Relaxed surfaces of RuTi4O10 (P42/mnm)

Miller indices refer to the conventional cell with roughly a = 4.6 Å, c = 14.9 Å. A slab's termination, or an adsorbate's site, needn't be the most stable one. Unless it was free, the lattice is the bulk crystal's, which may come from another functional.

A (100) slab (80 O, 8 Ru and 32 Ti atoms), relaxed in r2SCAN:
120
Lattice="4.6075 0 0 0 14.8126 0 0 0 32.6662" pbc="T T F"
O 1.778 0 7.319
O 1.674 2.951 7.315
O 1.574 5.886 7.315
O 1.574 8.927 7.315
O 1.674 11.862 7.315
Ru 2.21 7.406 8.2
Ti 2.203 1.495 8.299
Ti 2.132 4.414 8.324
Ti 2.132 10.398 8.324
Ti 2.203 13.318 8.299
O 3.34 2.949 9.11
O 3.296 5.864 9.076
O 3.296 8.948 9.076
O 3.34 11.864 9.11
O 3.38 0 9.15
O 0.971 1.521 9.656
O 0.917 4.435 9.677
O 0.932 7.406 9.669
O 0.917 10.378 9.677
O 0.971 13.292 9.656
Ti 4.517 5.922 10.507
Ti 4.517 8.891 10.507
Ru 0.021 0 10.558
Ti 4.487 2.941 10.588
Ti 4.487 11.871 10.588
O 3.68 4.44 11.432
O 3.648 7.406 11.418
O 3.68 10.373 11.432
O 3.683 1.498 11.491
O 3.683 13.315 11.491
O 1.34 5.877 11.943
O 1.34 8.936 11.943
O 1.4 0 11.996
O 1.4 2.951 11.984
O 1.4 11.861 11.984
Ti 2.263 1.525 12.884
Ti 2.207 4.495 12.87
Ru 2.249 7.406 12.882
Ti 2.207 10.318 12.87
Ti 2.263 13.288 12.884
O 3.224 0 13.813
O 3.199 2.956 13.777
O 3.21 5.887 13.763
O 3.21 8.926 13.763
O 3.199 11.857 13.777
O 0.907 7.406 14.245
O 0.914 1.52 14.28
O 0.882 4.445 14.278
O 0.882 10.368 14.278
O 0.914 13.293 14.28
Ru 4.582 0 15.182
Ti 4.528 2.925 15.161
Ti 4.552 5.874 15.185
Ti 4.552 8.939 15.185
Ti 4.528 11.888 15.161
O 3.668 1.517 16.119
O 3.688 4.447 16.068
O 3.673 7.406 16.069
O 3.688 10.365 16.068
O 3.668 13.296 16.119
O 1.365 5.89 16.547
O 1.365 8.923 16.547
O 1.369 0 16.598
O 1.384 2.959 16.598
O 1.384 11.854 16.598
Ti 2.248 1.532 17.481
Ti 2.224 4.482 17.506
Ru 2.278 7.406 17.484
Ti 2.224 10.331 17.506
Ti 2.248 13.28 17.481
O 3.211 0 18.421
O 3.186 2.961 18.388
O 3.218 5.886 18.387
O 3.218 8.926 18.387
O 3.186 11.851 18.388
O 0.907 1.52 18.903
O 0.895 4.45 18.889
O 0.92 7.406 18.854
O 0.895 10.362 18.889
O 0.907 13.293 18.903
Ru 4.553 0 19.785
Ti 4.511 2.912 19.797
Ti 4.567 5.882 19.782
Ti 4.567 8.931 19.782
Ti 4.511 11.901 19.797
O 3.644 1.529 20.723
O 3.703 4.455 20.683
O 3.704 7.406 20.67
O 3.703 10.357 20.683
O 3.644 13.283 20.723
O 1.345 0 21.248
O 1.376 2.966 21.234
O 1.379 5.908 21.176
O 1.379 8.904 21.176
O 1.376 11.846 21.234
Ti 2.183 4.465 22.078
Ru 2.324 7.406 22.109
Ti 2.183 10.348 22.078
Ti 2.213 1.485 22.159
Ti 2.213 13.328 22.159
O 3.235 0 22.998
O 3.22 2.972 22.99
O 3.274 5.885 23.01
O 3.274 8.927 23.01
O 3.22 11.841 22.99
O 1.076 7.406 23.516
O 0.993 1.542 23.591
O 1.036 4.458 23.556
O 1.036 10.355 23.556
O 0.993 13.271 23.591
Ti 4.436 2.992 24.342
Ti 4.436 11.821 24.342
Ti 4.506 5.912 24.367
Ti 4.506 8.901 24.367
Ru 4.514 0 24.466
O 4.081 7.406 25.348
O 3.878 1.52 25.351
O 3.977 4.456 25.351
O 3.977 10.357 25.351
O 3.878 13.292 25.351

A (101) slab (120 O, 12 Ru and 48 Ti atoms), relaxed in r2SCAN:
180
Lattice="9.2149 0 0 0 15.5127 0 0 0 27.8581" pbc="T T F"
O 1.793 2.317 7.269
O 6.401 2.317 7.269
O 0.51 10.074 7.269
O 5.118 10.074 7.269
O 3.45 7.047 8.027
O 8.058 7.047 8.027
O 3.461 14.803 8.027
O 8.068 14.803 8.027
Ti 2.4 0.811 8.143
Ti 7.007 0.811 8.143
O 1.451 5.178 8.1
O 6.058 5.178 8.1
Ti 4.511 8.567 8.143
Ti 9.119 8.567 8.143
O 0.853 12.935 8.1
O 5.46 12.935 8.1
Ti 2.058 3.588 8.612
Ti 6.665 3.588 8.612
Ti 0.246 11.344 8.612
Ti 4.853 11.344 8.612
O 0.99 0.389 9.187
O 5.597 0.389 9.187
O 3.319 1.961 9.166
O 7.926 1.961 9.166
O 1.314 8.145 9.187
O 5.921 8.145 9.187
O 3.592 9.718 9.166
O 8.2 9.718 9.166
Ru 2.331 6.4 9.379
Ru 6.939 6.4 9.379
Ru 4.58 14.156 9.379
Ru 9.188 14.156 9.379
O 3.279 4.681 9.759
O 7.886 4.681 9.759
O 3.632 12.437 9.759
O 8.24 12.437 9.759
O 0.896 3.144 9.998
O 5.503 3.144 9.998
O 1.408 10.901 9.998
O 6.016 10.901 9.998
Ti 4.565 1.456 10.582
Ti 9.172 1.456 10.582
Ti 2.346 9.213 10.582
Ti 6.954 9.213 10.582
O 0.924 5.964 10.841
O 5.531 5.964 10.841
O 3.25 7.573 10.805
O 7.857 7.573 10.805
O 1.38 13.721 10.841
O 5.987 13.721 10.841
O 3.661 15.329 10.805
O 8.269 15.329 10.805
Ti 4.558 4.387 11.162
Ti 9.165 4.387 11.162
Ti 2.353 12.143 11.162
Ti 6.961 12.143 11.162
O 3.7 2.654 11.733
O 8.308 2.654 11.733
O 3.211 10.41 11.733
O 7.818 10.41 11.733
O 1.402 1.055 11.801
O 6.01 1.055 11.801
O 0.901 8.812 11.801
O 5.509 8.812 11.801
Ti 4.585 7.184 12.173
Ti 9.192 7.184 12.173
Ti 2.327 14.94 12.173
Ti 6.934 14.94 12.173
O 3.647 5.438 12.549
O 8.254 5.438 12.549
O 3.264 13.194 12.549
O 7.872 13.194 12.549
O 1.355 3.85 12.597
O 5.963 3.85 12.597
O 0.949 11.607 12.597
O 5.556 11.607 12.597
Ti 2.272 2.3 13.092
Ti 6.879 2.3 13.092
Ti 0.032 10.056 13.092
Ti 4.639 10.056 13.092
O 3.246 0.496 13.437
O 7.854 0.496 13.437
O 3.665 8.252 13.437
O 8.272 8.252 13.437
O 1.346 6.717 13.491
O 5.954 6.717 13.491
O 0.957 14.473 13.491
O 5.565 14.473 13.491
Ru 2.304 5.019 13.927
Ru 6.911 5.019 13.927
Ru 0 12.775 13.927
Ru 4.607 12.775 13.927
O 0.943 1.785 14.42
O 5.551 1.785 14.42
O 3.261 3.321 14.365
O 7.869 3.321 14.365
O 1.36 9.542 14.42
O 5.968 9.542 14.42
O 3.65 11.077 14.365
O 8.257 11.077 14.365
Ti 2.337 7.738 14.765
Ti 6.944 7.738 14.765
Ti 4.575 15.494 14.765
Ti 9.182 15.494 14.765
O 0.961 4.599 15.307
O 5.569 4.599 15.307
O 3.252 6.187 15.26
O 7.859 6.187 15.26
O 1.342 12.355 15.307
O 5.95 12.355 15.307
O 3.659 13.943 15.26
O 8.267 13.943 15.26
Ti 0.024 2.855 15.683
Ti 4.632 2.855 15.683
Ti 2.279 10.611 15.683
Ti 6.887 10.611 15.683
O 3.706 1.225 16.055
O 8.314 1.225 16.055
O 0.907 7.383 16.123
O 5.514 7.383 16.123
O 3.205 8.982 16.055
O 7.812 8.982 16.055
O 1.397 15.14 16.123
O 6.004 15.14 16.123
Ti 0.051 5.65 16.694
Ti 4.658 5.65 16.694
Ti 2.253 13.407 16.694
Ti 6.86 13.407 16.694
O 3.685 4.073 17.015
O 8.292 4.073 17.015
O 3.226 11.829 17.015
O 7.834 11.829 17.015
O 1.358 2.465 17.051
O 5.966 2.465 17.051
O 0.946 10.221 17.051
O 5.553 10.221 17.051
Ti 2.262 0.825 17.273
Ti 6.869 0.825 17.273
Ti 0.042 8.581 17.273
Ti 4.649 8.581 17.273
O 3.713 6.893 17.859
O 8.32 6.893 17.859
O 3.199 14.649 17.859
O 7.806 14.649 17.859
O 1.329 5.356 18.097
O 5.937 5.356 18.097
O 0.974 13.112 18.097
O 5.582 13.112 18.097
Ru 2.277 3.638 18.478
Ru 6.885 3.638 18.478
Ru 0.026 11.394 18.478
Ru 4.634 11.394 18.478
O 1.016 0.319 18.689
O 5.623 0.319 18.689
O 3.295 1.892 18.668
O 7.902 1.892 18.668
O 1.288 8.075 18.689
O 5.895 8.075 18.689
O 3.617 9.648 18.668
O 8.224 9.648 18.668
Ti 2.55 6.449 19.244
Ti 7.157 6.449 19.244
Ti 4.361 14.205 19.244
Ti 8.969 14.205 19.244
Ti 0.097 1.469 19.712
Ti 4.705 1.469 19.712
Ti 2.206 9.225 19.712
Ti 6.814 9.226 19.712
O 1.158 2.99 19.829
O 5.766 2.99 19.829
O 3.157 4.859 19.757
O 7.764 4.859 19.757
O 1.145 10.747 19.829
O 5.753 10.747 19.829
O 3.755 12.615 19.757
O 8.362 12.615 19.757
O 2.815 7.72 20.586
O 7.423 7.72 20.586
O 4.096 15.476 20.586
O 8.703 15.476 20.586

A (210) slab (120 O, 12 Ru and 48 Ti atoms, net moment 0.2 μB), relaxed in r2SCAN with the first 80 atoms held:
180
Lattice="10.3026 0 0 0 14.8126 0 0 0 27.6787" pbc="T T F"
O 7.416 1.521 11.471
O 7.388 4.448 11.48
O 7.411 7.406 11.473
O 7.388 10.365 11.48
O 7.416 13.292 11.471
O 2.681 0 11.684
O 2.689 2.959 11.706
O 2.679 5.885 11.678
O 2.679 8.927 11.678
O 2.689 11.854 11.706
Ru 6.182 0 11.882
Ti 6.182 2.93 11.882
Ti 6.182 5.884 11.882
Ti 6.182 8.929 11.882
Ti 6.182 11.883 11.882
O 9.682 0 12.081
O 9.674 2.959 12.059
O 9.684 5.885 12.087
O 9.684 8.927 12.087
O 9.674 11.854 12.059
O 4.947 1.521 12.294
O 4.975 4.448 12.285
O 4.952 7.406 12.292
O 4.975 10.365 12.285
O 4.947 13.292 12.294
Ti 3.091 1.523 12.913
Ti 3.091 4.476 12.913
Ru 3.091 7.406 12.913
Ti 3.091 10.336 12.913
Ti 3.091 13.29 12.913
O 1.234 1.521 13.532
O 1.206 4.448 13.541
O 1.229 7.406 13.533
O 1.206 10.365 13.541
O 1.234 13.292 13.532
O 6.802 0 13.744
O 6.8 5.885 13.739
O 6.8 8.927 13.739
O 6.81 2.959 13.767
O 6.81 11.854 13.767
Ru 0 0 13.943
Ti 0 2.93 13.943
Ti 0 5.884 13.943
Ti 0 8.929 13.943
Ti 0 11.883 13.943
O 3.501 0 14.142
O 3.493 2.959 14.119
O 3.502 5.885 14.147
O 3.502 8.927 14.147
O 3.493 11.854 14.119
O 9.096 4.448 14.345
O 9.096 10.365 14.345
O 9.068 1.521 14.354
O 9.073 7.406 14.353
O 9.068 13.292 14.354
Ti 7.212 1.523 14.973
Ti 7.212 4.476 14.973
Ru 7.212 7.406 14.973
Ti 7.212 10.336 14.973
Ti 7.212 13.29 14.973
O 5.355 1.521 15.592
O 5.327 4.448 15.601
O 5.35 7.406 15.594
O 5.327 10.365 15.601
O 5.355 13.292 15.592
O 0.621 0 15.805
O 0.628 2.959 15.828
O 0.619 5.885 15.799
O 0.619 8.927 15.799
O 0.628 11.854 15.828
Ru 4.121 0 16.004
Ti 4.121 2.93 16.004
Ti 4.121 5.884 16.004
Ti 4.121 8.929 16.004
Ti 4.121 11.883 16.004
O 7.622 0 16.203
O 7.614 2.959 16.18
O 7.623 5.885 16.208
O 7.623 8.927 16.208
O 7.614 11.854 16.18
O 9.11 7.406 7.081
O 9.263 1.453 7.236
O 9.226 4.426 7.183
O 9.226 10.387 7.183
O 9.263 13.36 7.236
O 4.711 0 7.705
O 4.711 2.962 7.652
O 4.693 5.957 7.669
O 4.693 8.856 7.669
O 4.711 11.851 7.652
Ti 8.287 5.913 7.786
Ti 8.287 8.9 7.786
Ru 8.267 0 7.857
Ti 8.324 2.999 7.89
Ti 8.324 11.813 7.89
O 6.948 4.437 8.01
O 6.948 10.376 8.01
O 6.972 1.499 8.054
O 6.924 7.406 8.094
O 6.972 13.313 8.054
Ti 5.094 1.496 8.67
Ti 5.145 4.4 8.66
Ru 5.113 7.406 8.744
Ti 5.145 10.413 8.66
Ti 5.094 13.317 8.67
O 3.146 1.565 9.294
O 3.086 4.453 9.285
O 3.113 7.406 9.33
O 3.086 10.36 9.285
O 3.146 13.247 9.294
O 8.826 0 9.631
O 8.844 2.972 9.643
O 8.84 5.886 9.554
O 8.84 8.927 9.554
O 8.844 11.84 9.643
Ru 2.021 0 9.899
Ti 2.085 5.893 9.946
Ti 2.085 8.92 9.946
Ti 2.1 2.931 9.973
Ti 2.1 11.882 9.973
O 5.552 0 10.1
O 0.753 1.571 10.103
O 5.542 2.99 10.057
O 0.776 4.471 10.132
O 5.527 5.924 10.059
O 0.786 7.406 10.075
O 5.527 8.888 10.059
O 0.776 10.342 10.132
O 5.542 11.823 10.057
O 0.753 13.242 10.103
Ru 9.241 7.406 10.817
Ti 9.263 1.54 10.924
Ti 9.247 4.537 10.883
Ti 9.247 10.275 10.883
Ti 9.263 13.272 10.924
O 2.895 1.521 16.391
O 2.926 4.448 16.382
O 2.912 7.406 16.379
O 2.926 10.365 16.382
O 2.895 13.292 16.391
Ti 1.134 4.374 17.105
Ru 1.091 7.406 17.06
Ti 1.134 10.438 17.105
Ti 1.12 1.479 17.161
Ti 1.12 13.334 17.161
O 4.732 0 17.804
O 9.476 1.551 17.842
O 4.752 2.961 17.825
O 9.428 4.452 17.826
O 4.757 5.859 17.845
O 9.421 7.406 17.829
O 4.757 8.954 17.845
O 9.428 10.361 17.826
O 4.752 11.851 17.825
O 9.476 13.261 17.842
Ti 8.266 2.919 17.888
Ti 8.227 5.904 17.925
Ti 8.227 8.908 17.925
Ti 8.266 11.893 17.888
Ru 8.193 0 18.034
O 1.448 0 18.186
O 1.457 2.976 18.205
O 1.435 5.965 18.169
O 1.435 8.847 18.169
O 1.457 11.836 18.205
O 7.082 7.406 18.617
O 7.112 1.593 18.726
O 7.154 4.453 18.701
O 7.154 10.36 18.701
O 7.112 13.219 18.726
Ti 5.269 1.509 19.13
Ti 5.322 4.424 19.114
Ru 5.185 7.406 19.129
Ti 5.322 10.389 19.114
Ti 5.269 13.303 19.13
O 5.173 0 20.179
O 5.162 2.961 20.228
O 5.244 5.894 20.244
O 5.244 8.919 20.244
O 5.162 11.852 20.228

A (102) slab (80 O, 8 Ru and 32 Ti atoms), relaxed in r2SCAN:
120
Lattice="4.6075 0 0 0 17.445 0 0 0 30.0014" pbc="T T F"
O 3.124 0.581 7.198
O 1.798 8.189 7.192
O 3.578 11.207 7.234
O 3.542 6.069 7.473
Ti 2.491 9.828 7.725
O 0.537 3.035 7.773
O 1.529 15.468 8.034
Ti 4.578 4.75 8.145
Ru 2.159 17.174 8.25
Ti 2.439 7.136 8.533
O 3.682 13.761 8.462
O 1.108 10.529 8.614
Ti 4.447 12.114 8.643
O 3.446 8.793 8.901
O 1.399 5.509 8.961
O 0.806 0.535 9.299
Ti 0.125 2.325 9.445
O 3.6 3.92 9.437
Ti 2.387 14.505 9.467
O 1.373 12.928 9.679
O 3.14 16.368 9.688
O 1.121 7.879 10.041
O 3.628 11.385 10.068
Ru 0.115 9.627 10.155
O 3.356 6.426 10.35
O 1.371 3.079 10.5
Ti 2.376 4.904 10.68
O 3.573 1.465 10.792
O 0.793 15.475 10.878
Ti 4.481 17.098 10.961
O 3.184 13.911 11.209
Ti 2.257 12.194 11.328
O 1.41 10.49 11.365
Ti 0.112 7.337 11.49
O 0.941 5.501 11.727
O 3.686 8.906 11.695
O 1.289 0.455 12.075
Ru 2.251 2.213 12.092
O 3.223 3.971 12.077
O 0.912 12.979 12.434
Ti 4.553 14.632 12.366
O 3.623 16.395 12.431
O 3.24 11.448 12.826
O 1.412 7.968 12.857
Ti 2.324 9.616 12.882
O 3.678 6.415 13.187
O 0.912 2.961 13.261
Ti 4.593 4.785 13.264
O 3.203 1.403 13.638
O 1.356 15.424 13.646
Ti 2.185 17.217 13.623
Ru 4.591 12.174 14.026
O 3.654 13.939 13.981
O 0.935 10.405 14.061
O 1.359 5.473 14.421
Ti 2.382 7.149 14.409
O 3.216 8.896 14.406
O 0.853 0.453 14.834
O 3.67 3.925 14.799
Ti 4.57 2.163 14.889
Ti 2.266 14.668 15.115
O 1.367 12.907 15.205
O 3.157 16.378 15.17
O 0.913 7.936 15.598
Ti 0.078 9.682 15.595
O 3.663 11.359 15.583
O 3.239 6.427 15.943
O 1.35 2.893 16.023
Ru 2.288 4.658 15.978
O 3.66 1.407 16.358
O 0.9 15.428 16.366
Ti 4.489 17.059 16.38
Ti 2.29 12.046 16.739
O 3.216 13.871 16.743
O 1.375 10.416 16.817
Ti 0.02 7.215 17.122
O 3.715 8.864 17.147
O 0.936 5.384 17.177
O 1.319 0.436 17.572
Ti 2.25 2.199 17.638
O 3.216 3.853 17.569
O 0.92 12.861 17.927
Ru 4.554 14.618 17.912
O 3.593 16.377 17.929
O 1.382 7.925 18.309
O 3.245 11.33 18.277
Ti 2.416 9.495 18.514
O 3.713 6.342 18.639
Ti 4.561 4.637 18.676
O 0.88 2.921 18.795
Ti 2.178 17.178 19.042
O 3.097 1.357 19.125
O 1.269 15.367 19.212
Ti 0.073 11.928 19.324
O 3.675 13.752 19.504
O 1.052 10.406 19.655
Ru 2.419 7.205 19.849
O 1.325 5.447 19.936
O 3.425 8.953 19.964
O 0.837 0.464 20.315
O 3.677 3.903 20.324
Ti 0.084 2.326 20.537
O 1.296 12.911 20.568
Ti 2.428 14.507 20.559
O 3.11 16.297 20.704
O 3.703 11.323 21.043
O 1.143 8.039 21.104
Ti 2.143 4.718 21.361
O 3.413 6.302 21.389
O 1.379 3.071 21.542
Ti 0.136 9.696 21.471
Ru 4.464 17.103 21.754
Ti 2.275 12.082 21.859
O 3.833 1.364 21.97
O 2.841 13.796 22.231
Ti 0.188 7.004 22.279
O 1.238 10.763 22.531
O 1.275 5.625 22.77
O 4.102 8.642 22.812
O 0.823 16.25 22.804
